Relaxed crystal structures

Cs3In2AlTe6 (I4/mcm), relaxed in r2SCAN+rVV10:
{"group": "I4/mcm", "cell": {"a": 9.102, "c": 22.121}, "sites": [["Cs", "4a", 0, 0, 0.25], ["Cs", "8f", 0, 0, 0.0847], ["Al", "4b", 0, 0.5, 0.25], ["In", "8g", 0, 0.5, 0.0848], ["Te", "8h", 0.1648, 0.6648, 0], ["Te", "16l", 0.1588, 0.6588, 0.3275]]}

Li3In2AlTe6 (I-42d), relaxed in r2SCAN+rVV10:
{"group": "I-42d", "cell": {"a": 6.41, "c": 36.976}, "sites": [["Li", "4a", 0, 0, 0], ["Li", "8c", 0, 0, 0.3326], ["Al", "4b", 0, 0, 0.5], ["In", "8c", 0, 0, 0.1682], ["Te", "8d", 0.2552, 0.25, 0.125], ["Te", "16e", 0.2635, 0.7466, 0.0391]]}

Na3In2AlTe6 (I-42d), relaxed in r2SCAN+rVV10:
{"group": "I-42d", "cell": {"a": 7.237, "c": 32.765}, "sites": [["Na", "4a", 0, 0, 0], ["Na", "8c", 0, 0, 0.3315], ["Al", "4b", 0, 0, 0.5], ["In", "8c", 0, 0, 0.1687], ["Te", "8d", 0.2156, 0.25, 0.125], ["Te", "16e", 0.2607, 0.7076, 0.0384]]}

Cs4In3AlTe8 (Cc), relaxed in r2SCAN+rVV10:
{"group": "Cc", "cell": {"a": 12.276, "b": 12.277, "c": 18.068, "beta": 99.6}, "sites": [["Cs", "4a", 0.47, 0.3135, 0.106], ["Cs", "4a", 0.5319, 0.3217, 0.3967], ["Cs", "4a", 0.2918, 0.0626, 0.3948], ["Cs", "4a", 0.7226, 0.0626, 0.1152], ["Al", "4a", 0.1088, 0.1892, 0.1658], ["In", "4a", 0.9063, 0.1869, 0.3364], ["In", "4a", 0.1533, 0.4345, 0.3349], ["In", "4a", 0.8598, 0.439, 0.1705], ["Te", "4a", 0.0132, 0.0536, 0.2464], ["Te", "4a", 0.0071, 0.5816, 0.255], ["Te", "4a", 0.2071, 0.069, 0.0749], ["Te", "4a", 0.8102, 0.0526, 0.433], ["Te", "4a", 0.2648, 0.3044, 0.246], ["Te", "4a", 0.7389, 0.3125, 0.2556], ["Te", "4a", 0.0553, 0.3114, 0.4353], ["Te", "4a", 0.9669, 0.3103, 0.0759]]}

K3In2AlTe6 (I4/mcm), relaxed in r2SCAN+rVV10:
{"group": "I4/mcm", "cell": {"a": 8.589, "c": 21.623}, "sites": [["K", "4a", 0, 0, 0.25], ["K", "8f", 0, 0, 0.0852], ["Al", "4b", 0, 0.5, 0.25], ["In", "8g", 0, 0.5, 0.0843], ["Te", "8h", 0.1777, 0.6777, 0], ["Te", "16l", 0.1702, 0.6702, 0.3277]]}
